Relaxed structures from a DFT study of the reaction SiHCl3(g) → SiHCl2* + Cl* (dissociative adsorption; the two halves go to the two atoms of one dimer) at whichever two nearby dimer atoms give the lowest path (bare Ge and bare Ge) on clean Ge(001)-2×1, strained by −3.0% in its plane

They can include metastable forms and reference structures, such as a clean host or a free molecule. Learned potentials proposed many of the starting structures, and made any amorphous part.

A slab (Cl3Ge112H33Si), relaxed in r2SCAN+rVV10 with the first 64 atoms held:
149
Lattice="15.5209 0 0 0 15.5209 0 0 0 27.5" pbc="T T F"
H 1.94 0.792 6
H 5.82 0.792 6
H 9.701 0.792 6
H 13.581 0.792 6
H 1.94 3.088 6
H 5.82 3.088 6
H 9.701 3.088 6
H 13.581 3.088 6
H 1.94 4.672 6
H 5.82 4.672 6
H 9.701 4.672 6
H 13.581 4.672 6
H 1.94 6.968 6
H 5.82 6.968 6
H 9.701 6.968 6
H 13.581 6.968 6
H 1.94 8.552 6
H 5.82 8.552 6
H 9.701 8.552 6
H 13.581 8.552 6
H 1.94 10.849 6
H 5.82 10.849 6
H 9.701 10.849 6
H 13.581 10.849 6
H 1.94 12.433 6
H 5.82 12.433 6
H 9.701 12.433 6
H 13.581 12.433 6
H 1.94 14.729 6
H 5.82 14.729 6
H 9.701 14.729 6
H 13.581 14.729 6
Ge 1.94 1.94 7.026
Ge 5.82 1.94 7.026
Ge 9.701 1.94 7.026
Ge 13.581 1.94 7.026
Ge 1.94 5.82 7.026
Ge 5.82 5.82 7.026
Ge 9.701 5.82 7.026
Ge 13.581 5.82 7.026
Ge 1.94 9.701 7.026
Ge 5.82 9.701 7.026
Ge 9.701 9.701 7.026
Ge 13.581 9.701 7.026
Ge 1.94 13.581 7.026
Ge 5.82 13.581 7.026
Ge 9.701 13.581 7.026
Ge 13.581 13.581 7.026
Ge 0 1.94 8.47
Ge 3.88 1.94 8.47
Ge 7.76 1.94 8.47
Ge 11.641 1.94 8.47
Ge 0 5.82 8.47
Ge 3.88 5.82 8.47
Ge 7.76 5.82 8.47
Ge 11.641 5.82 8.47
Ge 0 9.701 8.47
Ge 3.88 9.701 8.47
Ge 7.76 9.701 8.47
Ge 11.641 9.701 8.47
Ge 0 13.581 8.47
Ge 3.88 13.581 8.47
Ge 7.76 13.581 8.47
Ge 11.641 13.581 8.47
Ge 3.939 0 9.915
Ge 7.749 0 9.907
Ge 11.699 0 9.916
Ge 15.507 0 9.907
Ge 3.892 3.879 9.905
Ge 7.703 3.88 9.915
Ge 11.656 3.879 9.905
Ge 15.46 3.881 9.916
Ge 3.938 7.76 9.913
Ge 7.749 7.761 9.905
Ge 11.699 7.76 9.914
Ge 15.507 7.761 9.908
Ge 3.892 11.641 9.905
Ge 7.703 11.641 9.915
Ge 11.656 11.642 9.904
Ge 15.46 11.641 9.916
Ge 1.962 0.001 11.274
Ge 9.722 0.001 11.278
Ge 1.918 3.877 11.273
Ge 9.683 3.877 11.271
Ge 1.962 7.762 11.274
Ge 9.723 7.762 11.273
Ge 1.918 11.641 11.273
Ge 9.683 11.643 11.271
Ge 5.854 0 11.435
Ge 13.613 0 11.436
Ge 5.786 3.878 11.432
Ge 13.546 3.882 11.437
Ge 5.852 7.76 11.43
Ge 13.611 7.76 11.436
Ge 5.786 11.644 11.432
Ge 13.546 11.639 11.437
Ge 1.94 1.939 12.7
Ge 9.699 1.941 12.704
Ge 1.941 5.818 12.695
Ge 9.701 5.816 12.69
Ge 1.941 9.703 12.699
Ge 9.701 9.705 12.693
Ge 1.94 13.581 12.697
Ge 9.699 13.58 12.7
Ge 5.82 1.94 12.919
Ge 13.579 1.941 12.921
Ge 5.816 5.819 12.912
Ge 13.572 5.822 12.924
Ge 5.815 9.702 12.91
Ge 13.572 9.698 12.923
Ge 5.82 13.581 12.921
Ge 13.58 13.58 12.923
Ge 3.814 1.802 14.304
Ge 11.573 1.804 14.309
Ge 0.067 2.077 14.305
Ge 7.825 2.079 14.309
Ge 0.067 5.676 14.297
Ge 7.83 5.672 14.277
Ge 3.813 5.958 14.301
Ge 11.561 5.969 14.31
Ge 3.816 9.565 14.304
Ge 11.563 9.555 14.311
Ge 0.065 9.841 14.3
Ge 7.828 9.847 14.278
Ge 0.069 13.441 14.303
Ge 7.827 13.44 14.307
Ge 3.812 13.721 14.303
Ge 11.571 13.719 14.306
Ge 0.978 -0.001 15.122
Ge 8.736 -0.001 15.125
Ge 2.907 3.881 15.122
Ge 10.658 3.884 15.119
Ge 0.971 7.759 15.109
Ge 8.699 7.76 15.128
Ge 2.907 11.642 15.122
Ge 10.658 11.639 15.119
Ge 3.347 0 15.975
Ge 11.105 0 15.976
Ge 0.537 3.881 15.973
Ge 8.288 3.891 15.97
Ge 3.336 7.76 15.963
Ge 11.078 7.761 15.994
Ge 0.537 11.639 15.973
Ge 8.288 11.629 15.97
H 7.458 7.764 16.901
Si 6.961 7.769 18.308
Cl 5.856 6.098 18.59
Cl 5.846 9.436 18.574
Cl 8.562 7.781 19.543

A slab (Cl3Ge112H33Si), relaxed in r2SCAN+rVV10 with the first 64 atoms held:
149
Lattice="15.5209 0 0 0 15.5209 0 0 0 27.5" pbc="T T F"
H 1.94 0.792 6
H 5.82 0.792 6
H 9.701 0.792 6
H 13.581 0.792 6
H 1.94 3.088 6
H 5.82 3.088 6
H 9.701 3.088 6
H 13.581 3.088 6
H 1.94 4.672 6
H 5.82 4.672 6
H 9.701 4.672 6
H 13.581 4.672 6
H 1.94 6.968 6
H 5.82 6.968 6
H 9.701 6.968 6
H 13.581 6.968 6
H 1.94 8.552 6
H 5.82 8.552 6
H 9.701 8.552 6
H 13.581 8.552 6
H 1.94 10.849 6
H 5.82 10.849 6
H 9.701 10.849 6
H 13.581 10.849 6
H 1.94 12.433 6
H 5.82 12.433 6
H 9.701 12.433 6
H 13.581 12.433 6
H 1.94 14.729 6
H 5.82 14.729 6
H 9.701 14.729 6
H 13.581 14.729 6
Ge 1.94 1.94 7.026
Ge 5.82 1.94 7.026
Ge 9.701 1.94 7.026
Ge 13.581 1.94 7.026
Ge 1.94 5.82 7.026
Ge 5.82 5.82 7.026
Ge 9.701 5.82 7.026
Ge 13.581 5.82 7.026
Ge 1.94 9.701 7.026
Ge 5.82 9.701 7.026
Ge 9.701 9.701 7.026
Ge 13.581 9.701 7.026
Ge 1.94 13.581 7.026
Ge 5.82 13.581 7.026
Ge 9.701 13.581 7.026
Ge 13.581 13.581 7.026
Ge 0 1.94 8.47
Ge 3.88 1.94 8.47
Ge 7.76 1.94 8.47
Ge 11.641 1.94 8.47
Ge 0 5.82 8.47
Ge 3.88 5.82 8.47
Ge 7.76 5.82 8.47
Ge 11.641 5.82 8.47
Ge 0 9.701 8.47
Ge 3.88 9.701 8.47
Ge 7.76 9.701 8.47
Ge 11.641 9.701 8.47
Ge 0 13.581 8.47
Ge 3.88 13.581 8.47
Ge 7.76 13.581 8.47
Ge 11.641 13.581 8.47
Ge 3.941 -0.001 9.917
Ge 7.744 -0.001 9.909
Ge 11.698 0.002 9.91
Ge 15.514 0.003 9.902
Ge 3.892 3.88 9.907
Ge 7.699 3.881 9.915
Ge 11.652 3.88 9.907
Ge 15.462 3.88 9.915
Ge 3.94 7.761 9.917
Ge 7.744 7.762 9.909
Ge 11.696 7.759 9.91
Ge 15.512 7.759 9.901
Ge 3.896 11.64 9.907
Ge 7.701 11.641 9.917
Ge 11.654 11.64 9.904
Ge 15.466 11.64 9.913
Ge 9.723 0.003 11.271
Ge 1.918 3.876 11.275
Ge 9.676 3.881 11.275
Ge 1.961 7.76 11.273
Ge 9.722 7.763 11.272
Ge 1.921 11.635 11.273
Ge 9.681 11.641 11.273
Ge 1.963 15.519 11.275
Ge 13.617 0.011 11.419
Ge 5.786 3.882 11.438
Ge 13.547 3.88 11.434
Ge 13.615 7.75 11.418
Ge 5.851 7.767 11.446
Ge 5.788 11.64 11.441
Ge 13.549 11.642 11.426
Ge 5.852 15.515 11.445
Ge 1.942 1.936 12.703
Ge 9.699 1.94 12.7
Ge 1.938 5.819 12.695
Ge 9.697 5.824 12.697
Ge 1.948 9.696 12.701
Ge 9.704 9.702 12.701
Ge 1.947 13.577 12.694
Ge 9.709 13.583 12.694
Ge 5.818 1.94 12.923
Ge 13.583 1.941 12.917
Ge 5.816 5.823 12.925
Ge 13.579 5.82 12.917
Ge 5.817 9.709 12.94
Ge 13.59 9.687 12.889
Ge 5.818 13.573 12.938
Ge 13.593 13.595 12.891
Ge 3.813 1.796 14.313
Ge 11.574 1.807 14.302
Ge 0.068 2.075 14.307
Ge 7.826 2.086 14.308
Ge 0.066 5.682 14.299
Ge 7.827 5.69 14.307
Ge 3.805 5.96 14.306
Ge 11.571 5.961 14.3
Ge 11.599 9.541 14.283
Ge 3.799 9.565 14.322
Ge 0.058 9.837 14.284
Ge 7.839 9.849 14.312
Ge 0.064 13.444 14.281
Ge 7.845 13.452 14.303
Ge 3.796 13.705 14.314
Ge 11.6 13.747 14.28
Ge 8.745 0.011 15.122
Ge 2.899 3.877 15.121
Ge 10.66 3.884 15.119
Ge 0.969 7.764 15.113
Ge 8.739 7.769 15.128
Ge 10.756 11.644 15.071
Ge 0.977 15.515 15.121
Ge 2.86 11.635 15.168
Ge 8.419 11.653 15.937
Ge 11.117 0.003 15.973
Ge 0.531 3.882 15.972
Ge 8.294 3.888 15.977
Ge 3.33 7.756 15.984
Ge 11.114 7.763 15.975
Ge 0.464 11.641 15.959
Ge 3.344 15.511 15.982
H 5.682 11.914 16.461
Si 5.523 11.431 17.837
Cl 6.185 9.523 18.039
Cl 3.501 11.438 18.207
Cl 6.418 12.66 19.171

A slab (Cl3Ge112H33Si), relaxed in r2SCAN+rVV10 with the first 64 atoms held:
149
Lattice="15.5209 0 0 0 15.5209 0 0 0 27.5" pbc="T T F"
H 1.94 0.792 6
H 5.82 0.792 6
H 9.701 0.792 6
H 13.581 0.792 6
H 1.94 3.088 6
H 5.82 3.088 6
H 9.701 3.088 6
H 13.581 3.088 6
H 1.94 4.672 6
H 5.82 4.672 6
H 9.701 4.672 6
H 13.581 4.672 6
H 1.94 6.968 6
H 5.82 6.968 6
H 9.701 6.968 6
H 13.581 6.968 6
H 1.94 8.552 6
H 5.82 8.552 6
H 9.701 8.552 6
H 13.581 8.552 6
H 1.94 10.849 6
H 5.82 10.849 6
H 9.701 10.849 6
H 13.581 10.849 6
H 1.94 12.433 6
H 5.82 12.433 6
H 9.701 12.433 6
H 13.581 12.433 6
H 1.94 14.729 6
H 5.82 14.729 6
H 9.701 14.729 6
H 13.581 14.729 6
Ge 1.94 1.94 7.026
Ge 5.82 1.94 7.026
Ge 9.701 1.94 7.026
Ge 13.581 1.94 7.026
Ge 1.94 5.82 7.026
Ge 5.82 5.82 7.026
Ge 9.701 5.82 7.026
Ge 13.581 5.82 7.026
Ge 1.94 9.701 7.026
Ge 5.82 9.701 7.026
Ge 9.701 9.701 7.026
Ge 13.581 9.701 7.026
Ge 1.94 13.581 7.026
Ge 5.82 13.581 7.026
Ge 9.701 13.581 7.026
Ge 13.581 13.581 7.026
Ge 0 1.94 8.47
Ge 3.88 1.94 8.47
Ge 7.76 1.94 8.47
Ge 11.641 1.94 8.47
Ge 0 5.82 8.47
Ge 3.88 5.82 8.47
Ge 7.76 5.82 8.47
Ge 11.641 5.82 8.47
Ge 0 9.701 8.47
Ge 3.88 9.701 8.47
Ge 7.76 9.701 8.47
Ge 11.641 9.701 8.47
Ge 0 13.581 8.47
Ge 3.88 13.581 8.47
Ge 7.76 13.581 8.47
Ge 11.641 13.581 8.47
Ge 3.941 -0.001 9.916
Ge 7.749 0 9.908
Ge 11.7 0 9.915
Ge 15.511 0.001 9.907
Ge 3.894 3.88 9.907
Ge 7.701 3.881 9.916
Ge 11.652 3.879 9.905
Ge 15.462 3.88 9.915
Ge 3.938 7.76 9.915
Ge 7.746 7.761 9.905
Ge 11.697 7.76 9.913
Ge 15.504 7.759 9.903
Ge 3.895 11.64 9.906
Ge 7.703 11.641 9.915
Ge 11.655 11.642 9.904
Ge 15.463 11.642 9.913
Ge 9.723 0.002 11.276
Ge 1.918 3.877 11.275
Ge 9.679 3.879 11.274
Ge 1.956 7.755 11.268
Ge 9.721 7.763 11.272
Ge 1.919 11.638 11.271
Ge 9.683 11.644 11.271
Ge 1.965 15.518 11.277
Ge 5.855 -0.001 11.438
Ge 13.616 0.001 11.435
Ge 5.787 3.882 11.437
Ge 13.546 3.879 11.434
Ge 5.852 7.762 11.434
Ge 13.611 7.759 11.432
Ge 5.788 11.642 11.436
Ge 13.548 11.644 11.432
Ge 1.941 1.938 12.702
Ge 9.699 1.941 12.703
Ge 1.939 5.819 12.698
Ge 9.697 5.821 12.694
Ge 1.933 9.693 12.688
Ge 9.697 9.706 12.694
Ge 1.946 13.575 12.699
Ge 9.704 13.581 12.699
Ge 5.822 1.941 12.921
Ge 13.58 1.941 12.921
Ge 5.819 5.824 12.922
Ge 13.572 5.819 12.917
Ge 5.82 9.701 12.919
Ge 13.576 9.702 12.91
Ge 5.825 13.579 12.925
Ge 13.587 13.583 12.919
Ge 3.815 1.799 14.308
Ge 11.572 1.809 14.308
Ge 0.067 2.074 14.307
Ge 7.826 2.085 14.311
Ge 0.059 5.674 14.296
Ge 7.832 5.691 14.298
Ge 3.81 5.956 14.307
Ge 11.565 5.967 14.304
Ge 3.801 9.559 14.283
Ge 11.573 9.562 14.297
Ge 0.059 9.845 14.293
Ge 7.832 9.85 14.296
Ge 0.075 13.438 14.304
Ge 7.836 13.443 14.31
Ge 3.816 13.714 14.308
Ge 11.58 13.727 14.301
Ge 8.741 0.006 15.123
Ge 2.901 3.877 15.123
Ge 10.658 3.888 15.123
Ge 0.95 7.76 15.103
Ge 8.734 7.774 15.125
Ge 2.903 11.632 15.124
Ge 10.677 11.645 15.109
Ge 0.983 15.517 15.124
Ge 3.312 7.769 15.95
Ge 11.109 0.004 15.974
Ge 0.532 3.88 15.973
Ge 8.29 3.894 15.976
Ge 11.108 7.769 15.981
Ge 0.532 11.634 15.977
Ge 8.317 11.637 15.976
Ge 3.35 15.516 15.977
Cl 6.718 7.825 17.706
Cl 5.071 10.75 17.761
Si 5.565 9.087 18.829
H 4.349 8.381 19.238
Cl 6.636 9.657 20.453

A slab (Cl3Ge112H33Si), relaxed in r2SCAN+rVV10 with the first 64 atoms held:
149
Lattice="15.5209 0 0 0 15.5209 0 0 0 27.5" pbc="T T F"
H 1.94 0.792 6
H 5.82 0.792 6
H 9.701 0.792 6
H 13.581 0.792 6
H 1.94 3.088 6
H 5.82 3.088 6
H 9.701 3.088 6
H 13.581 3.088 6
H 1.94 4.672 6
H 5.82 4.672 6
H 9.701 4.672 6
H 13.581 4.672 6
H 1.94 6.968 6
H 5.82 6.968 6
H 9.701 6.968 6
H 13.581 6.968 6
H 1.94 8.552 6
H 5.82 8.552 6
H 9.701 8.552 6
H 13.581 8.552 6
H 1.94 10.849 6
H 5.82 10.849 6
H 9.701 10.849 6
H 13.581 10.849 6
H 1.94 12.433 6
H 5.82 12.433 6
H 9.701 12.433 6
H 13.581 12.433 6
H 1.94 14.729 6
H 5.82 14.729 6
H 9.701 14.729 6
H 13.581 14.729 6
Ge 1.94 1.94 7.026
Ge 5.82 1.94 7.026
Ge 9.701 1.94 7.026
Ge 13.581 1.94 7.026
Ge 1.94 5.82 7.026
Ge 5.82 5.82 7.026
Ge 9.701 5.82 7.026
Ge 13.581 5.82 7.026
Ge 1.94 9.701 7.026
Ge 5.82 9.701 7.026
Ge 9.701 9.701 7.026
Ge 13.581 9.701 7.026
Ge 1.94 13.581 7.026
Ge 5.82 13.581 7.026
Ge 9.701 13.581 7.026
Ge 13.581 13.581 7.026
Ge 0 1.94 8.47
Ge 3.88 1.94 8.47
Ge 7.76 1.94 8.47
Ge 11.641 1.94 8.47
Ge 0 5.82 8.47
Ge 3.88 5.82 8.47
Ge 7.76 5.82 8.47
Ge 11.641 5.82 8.47
Ge 0 9.701 8.47
Ge 3.88 9.701 8.47
Ge 7.76 9.701 8.47
Ge 11.641 9.701 8.47
Ge 0 13.581 8.47
Ge 3.88 13.581 8.47
Ge 7.76 13.581 8.47
Ge 11.641 13.581 8.47
Ge 3.933 0 9.919
Ge 7.743 0.002 9.899
Ge 15.507 -0.001 9.91
Ge 3.897 3.881 9.912
Ge 7.709 3.882 9.919
Ge 11.652 3.879 9.903
Ge 15.465 3.881 9.92
Ge 3.938 7.762 9.922
Ge 7.741 7.76 9.902
Ge 11.685 7.759 9.917
Ge 15.507 7.763 9.913
Ge 3.898 11.639 9.912
Ge 7.713 11.642 9.914
Ge 11.664 11.642 9.897
Ge 15.468 11.639 9.921
Ge 11.69 15.518 9.918
Ge 1.958 0 11.281
Ge 1.922 3.882 11.279
Ge 9.688 3.897 11.279
Ge 1.961 7.765 11.283
Ge 9.705 7.768 11.271
Ge 1.923 11.637 11.281
Ge 9.7 11.629 11.258
Ge 9.706 15.505 11.271
Ge 5.795 3.892 11.443
Ge 13.542 3.886 11.433
Ge 5.855 7.762 11.442
Ge 13.603 7.767 11.431
Ge 5.799 11.632 11.435
Ge 13.547 11.64 11.437
Ge 5.855 15.517 11.431
Ge 13.607 15.512 11.436
Ge 1.94 1.942 12.705
Ge 9.7 1.936 12.67
Ge 1.934 5.821 12.704
Ge 9.66 5.83 12.693
Ge 1.942 9.702 12.72
Ge 9.713 9.705 12.669
Ge 1.944 13.58 12.703
Ge 9.728 13.566 12.672
Ge 5.82 1.941 12.93
Ge 13.582 1.937 12.931
Ge 13.55 5.826 12.939
Ge 5.841 13.578 12.934
Ge 5.832 5.829 12.963
Ge 5.86 9.704 12.957
Ge 13.551 9.698 12.955
Ge 13.573 13.574 12.955
Ge 3.811 1.801 14.314
Ge 11.556 1.793 14.286
Ge 0.069 2.079 14.312
Ge 7.845 2.073 14.288
Ge 0.056 5.688 14.3
Ge 7.861 5.768 14.321
Ge 3.802 5.962 14.316
Ge 11.525 6.04 14.287
Ge 3.829 9.555 14.315
Ge 11.513 9.602 14.28
Ge 7.909 9.796 14.272
Ge 0.054 9.851 14.314
Ge 0.077 13.436 14.315
Ge 7.869 13.379 14.278
Ge 3.819 13.709 14.302
Ge 11.534 13.654 14.285
Ge 2.893 3.884 15.138
Ge 10.583 3.91 15.108
Ge 0.968 7.768 15.121
Ge 2.905 11.632 15.132
Ge 0.988 15.517 15.132
Ge 8.816 15.494 15.117
Ge 10.773 11.628 15.548
Ge 8.558 7.783 15.584
Ge 0.522 3.887 15.987
Ge 8.265 3.896 16.001
Ge 3.327 7.762 15.995
Ge 0.536 11.639 16.004
Ge 8.284 11.608 16.045
Ge 3.356 15.513 15.984
Ge 11.14 15.489 16.012
Ge 11.06 7.807 16.064
H 6.093 8.996 17.318
Cl 11.912 11.637 17.43
Si 7.216 8.052 17.531
Cl 6.356 6.279 18.141
Cl 8.352 8.805 19.067

A slab (Cl3Ge112H33Si), relaxed in r2SCAN+rVV10 with the first 64 atoms held:
149
Lattice="15.5209 0 0 0 15.5209 0 0 0 27.5" pbc="T T F"
H 1.94 0.792 6
H 5.82 0.792 6
H 9.701 0.792 6
H 13.581 0.792 6
H 1.94 3.088 6
H 5.82 3.088 6
H 9.701 3.088 6
H 13.581 3.088 6
H 1.94 4.672 6
H 5.82 4.672 6
H 9.701 4.672 6
H 13.581 4.672 6
H 1.94 6.968 6
H 5.82 6.968 6
H 9.701 6.968 6
H 13.581 6.968 6
H 1.94 8.552 6
H 5.82 8.552 6
H 9.701 8.552 6
H 13.581 8.552 6
H 1.94 10.849 6
H 5.82 10.849 6
H 9.701 10.849 6
H 13.581 10.849 6
H 1.94 12.433 6
H 5.82 12.433 6
H 9.701 12.433 6
H 13.581 12.433 6
H 1.94 14.729 6
H 5.82 14.729 6
H 9.701 14.729 6
H 13.581 14.729 6
Ge 1.94 1.94 7.026
Ge 5.82 1.94 7.026
Ge 9.701 1.94 7.026
Ge 13.581 1.94 7.026
Ge 1.94 5.82 7.026
Ge 5.82 5.82 7.026
Ge 9.701 5.82 7.026
Ge 13.581 5.82 7.026
Ge 1.94 9.701 7.026
Ge 5.82 9.701 7.026
Ge 9.701 9.701 7.026
Ge 13.581 9.701 7.026
Ge 1.94 13.581 7.026
Ge 5.82 13.581 7.026
Ge 9.701 13.581 7.026
Ge 13.581 13.581 7.026
Ge 0 1.94 8.47
Ge 3.88 1.94 8.47
Ge 7.76 1.94 8.47
Ge 11.641 1.94 8.47
Ge 0 5.82 8.47
Ge 3.88 5.82 8.47
Ge 7.76 5.82 8.47
Ge 11.641 5.82 8.47
Ge 0 9.701 8.47
Ge 3.88 9.701 8.47
Ge 7.76 9.701 8.47
Ge 11.641 9.701 8.47
Ge 0 13.581 8.47
Ge 3.88 13.581 8.47
Ge 7.76 13.581 8.47
Ge 11.641 13.581 8.47
Ge 3.935 0 9.918
Ge 7.744 0.002 9.898
Ge 15.513 0 9.908
Ge 3.897 3.881 9.911
Ge 7.708 3.882 9.919
Ge 11.65 3.878 9.902
Ge 15.466 3.881 9.919
Ge 3.938 7.762 9.925
Ge 7.74 7.76 9.904
Ge 11.681 7.76 9.918
Ge 15.508 7.763 9.912
Ge 3.899 11.638 9.913
Ge 7.712 11.641 9.917
Ge 11.657 11.64 9.901
Ge 15.467 11.639 9.921
Ge 11.695 15.519 9.915
Ge 1.962 -0.001 11.282
Ge 1.922 3.881 11.277
Ge 9.687 3.898 11.278
Ge 1.96 7.765 11.285
Ge 9.701 7.774 11.275
Ge 1.923 11.635 11.281
Ge 9.694 11.622 11.269
Ge 9.711 15.507 11.263
Ge 5.794 3.894 11.445
Ge 13.541 3.885 11.428
Ge 5.856 7.763 11.449
Ge 13.603 7.768 11.426
Ge 5.799 11.628 11.442
Ge 13.545 11.641 11.433
Ge 5.856 15.516 11.431
Ge 13.614 15.514 11.429
Ge 1.945 1.941 12.704
Ge 9.706 1.935 12.665
Ge 1.93 5.818 12.702
Ge 9.659 5.833 12.691
Ge 1.939 9.703 12.722
Ge 9.691 9.701 12.693
Ge 1.95 13.577 12.703
Ge 9.737 13.571 12.666
Ge 5.821 1.941 12.929
Ge 13.589 1.937 12.924
Ge 13.547 5.825 12.931
Ge 13.544 9.699 12.949
Ge 5.845 13.579 12.934
Ge 13.581 13.578 12.948
Ge 5.83 5.828 12.97
Ge 5.855 9.702 12.973
Ge 3.813 1.802 14.316
Ge 11.566 1.791 14.277
Ge 0.073 2.078 14.31
Ge 7.85 2.071 14.281
Ge 0.046 5.682 14.293
Ge 7.864 5.758 14.321
Ge 3.794 5.966 14.317
Ge 11.527 6.039 14.282
Ge 3.821 9.55 14.324
Ge 11.512 9.599 14.28
Ge 7.892 9.797 14.316
Ge 0.042 9.856 14.308
Ge 0.082 13.436 14.312
Ge 7.879 13.39 14.271
Ge 3.823 13.706 14.305
Ge 11.547 13.668 14.274
Ge 2.892 3.885 15.137
Ge 10.596 3.905 15.094
Ge 0.947 7.767 15.101
Ge 2.905 11.63 15.137
Ge 0.992 15.516 15.131
Ge 8.825 15.498 15.111
Ge 10.802 11.643 15.53
Ge 8.543 7.772 15.602
Ge 0.519 3.887 15.984
Ge 8.283 3.884 15.99
Ge 3.293 7.76 15.996
Ge 0.531 11.638 16.003
Ge 8.317 11.64 16.043
Ge 3.358 15.513 15.984
Ge 11.15 15.494 16.007
Ge 11.061 7.804 16.056
Cl 11.947 11.653 17.411
Si 7.307 7.768 17.654
Cl 6.098 6.098 17.805
Cl 6.066 9.413 17.79
H 8.137 7.781 18.877

A slab (Cl3Ge112H33Si), relaxed in r2SCAN+rVV10 with the first 64 atoms held:
149
Lattice="15.5209 0 0 0 15.5209 0 0 0 27.5" pbc="T T F"
H 1.94 0.792 6
H 5.82 0.792 6
H 9.701 0.792 6
H 13.581 0.792 6
H 1.94 3.088 6
H 5.82 3.088 6
H 9.701 3.088 6
H 13.581 3.088 6
H 1.94 4.672 6
H 5.82 4.672 6
H 9.701 4.672 6
H 13.581 4.672 6
H 1.94 6.968 6
H 5.82 6.968 6
H 9.701 6.968 6
H 13.581 6.968 6
H 1.94 8.552 6
H 5.82 8.552 6
H 9.701 8.552 6
H 13.581 8.552 6
H 1.94 10.849 6
H 5.82 10.849 6
H 9.701 10.849 6
H 13.581 10.849 6
H 1.94 12.433 6
H 5.82 12.433 6
H 9.701 12.433 6
H 13.581 12.433 6
H 1.94 14.729 6
H 5.82 14.729 6
H 9.701 14.729 6
H 13.581 14.729 6
Ge 1.94 1.94 7.026
Ge 5.82 1.94 7.026
Ge 9.701 1.94 7.026
Ge 13.581 1.94 7.026
Ge 1.94 5.82 7.026
Ge 5.82 5.82 7.026
Ge 9.701 5.82 7.026
Ge 13.581 5.82 7.026
Ge 1.94 9.701 7.026
Ge 5.82 9.701 7.026
Ge 9.701 9.701 7.026
Ge 13.581 9.701 7.026
Ge 1.94 13.581 7.026
Ge 5.82 13.581 7.026
Ge 9.701 13.581 7.026
Ge 13.581 13.581 7.026
Ge 0 1.94 8.47
Ge 3.88 1.94 8.47
Ge 7.76 1.94 8.47
Ge 11.641 1.94 8.47
Ge 0 5.82 8.47
Ge 3.88 5.82 8.47
Ge 7.76 5.82 8.47
Ge 11.641 5.82 8.47
Ge 0 9.701 8.47
Ge 3.88 9.701 8.47
Ge 7.76 9.701 8.47
Ge 11.641 9.701 8.47
Ge 0 13.581 8.47
Ge 3.88 13.581 8.47
Ge 7.76 13.581 8.47
Ge 11.641 13.581 8.47
Ge 3.933 -0.001 9.918
Ge 7.742 0.002 9.897
Ge 11.69 -0.001 9.918
Ge 15.506 0 9.91
Ge 3.897 3.88 9.909
Ge 7.71 3.882 9.916
Ge 11.66 3.877 9.898
Ge 15.466 3.881 9.92
Ge 3.938 7.763 9.922
Ge 7.741 7.76 9.901
Ge 11.686 7.761 9.916
Ge 15.507 7.762 9.912
Ge 3.898 11.638 9.914
Ge 7.712 11.641 9.916
Ge 11.658 11.64 9.902
Ge 15.466 11.639 9.921
Ge 1.923 3.879 11.278
Ge 9.695 3.892 11.265
Ge 1.961 7.764 11.282
Ge 9.704 7.779 11.268
Ge 1.921 11.633 11.282
Ge 9.694 11.622 11.269
Ge 1.958 15.517 11.28
Ge 9.705 15.509 11.268
Ge 5.796 3.891 11.438
Ge 13.544 3.886 11.435
Ge 5.856 7.767 11.442
Ge 13.604 7.766 11.432
Ge 5.8 11.63 11.44
Ge 13.545 11.64 11.437
Ge 5.855 15.515 11.43
Ge 13.606 15.517 11.437
Ge 1.938 1.938 12.703
Ge 9.697 1.941 12.669
Ge 1.938 5.819 12.7
Ge 9.682 5.829 12.666
Ge 1.941 9.699 12.723
Ge 9.693 9.7 12.693
Ge 1.945 13.576 12.702
Ge 9.73 13.57 12.667
Ge 5.815 1.94 12.924
Ge 13.579 1.941 12.936
Ge 13.555 5.826 12.94
Ge 5.843 13.579 12.934
Ge 5.834 5.828 12.951
Ge 5.858 9.703 12.965
Ge 13.55 9.697 12.952
Ge 13.576 13.578 12.95
Ge 3.81 1.801 14.31
Ge 11.546 1.803 14.288
Ge 0.07 2.082 14.316
Ge 7.839 2.077 14.286
Ge 0.062 5.69 14.299
Ge 7.881 5.768 14.276
Ge 3.809 5.964 14.311
Ge 11.524 6.04 14.283
Ge 3.827 9.557 14.321
Ge 11.514 9.591 14.281
Ge 7.891 9.787 14.314
Ge 0.05 9.853 14.317
Ge 0.077 13.44 14.314
Ge 7.874 13.385 14.275
Ge 3.82 13.71 14.302
Ge 11.538 13.663 14.276
Ge 0.99 -0.001 15.131
Ge 2.901 3.885 15.131
Ge 10.562 3.918 15.126
Ge 0.967 7.771 15.122
Ge 2.904 11.635 15.135
Ge 8.816 15.498 15.119
Ge 10.791 11.632 15.535
Ge 8.56 7.765 15.592
Ge 0.532 3.891 15.984
Ge 8.234 3.914 15.988
Ge 3.327 7.761 15.993
Ge 0.533 11.643 16.005
Ge 3.359 15.515 15.982
Ge 11.139 15.491 16.01
Ge 11.065 7.803 16.068
Ge 8.305 11.627 16.051
H 6.076 6.55 17.297
Cl 11.946 11.652 17.411
Si 7.202 7.489 17.526
Cl 6.341 9.256 18.14
Cl 8.31 6.718 19.076
